Relaxed structures: P63/mmc La(0001) on I4/mmm WSi2(001)

5 cells of La(0001) on 6 of WSi2(001), with [1-100] along [100]; the film is strained by +2.5% and −1.4% in the plane and −0.7% along its normal. The learned potential PET-MAD placed the film on the substrate, for up to three pairs of terminations. DFT then relaxed up to 6 Å on each side of the interface, with the rest of the substrate held and the rest of the film rigid, and the same atoms of each slab alone.

The strained slab of P63/mmc La(0001) alone (La20), relaxed in r2SCAN+rVV10:
20
Lattice="-6.4072 0 0 -3.2036 -9.6108 0 0 0 21.6" pbc="T T F"
La -7.513 -8.619 6.297
La -4.32 -6.634 6.266
La -7.565 -4.761 6.307
La -4.287 -2.824 6.267
La -1.162 -0.879 6.283
La -3.332 -8.591 9.072
La -6.517 -6.687 9.084
La -3.345 -4.758 9.113
La -6.514 -2.822 9.054
La -3.332 -0.932 9.117
La -7.444 -8.579 12.294
La -4.24 -6.657 12.294
La -7.444 -4.734 12.294
La -4.24 -2.812 12.294
La -1.037 -0.89 12.294
La -3.172 -8.574 15.049
La -6.376 -6.651 15.049
La -3.172 -4.729 15.049
La -6.376 -2.807 15.049
La -3.172 -0.885 15.049
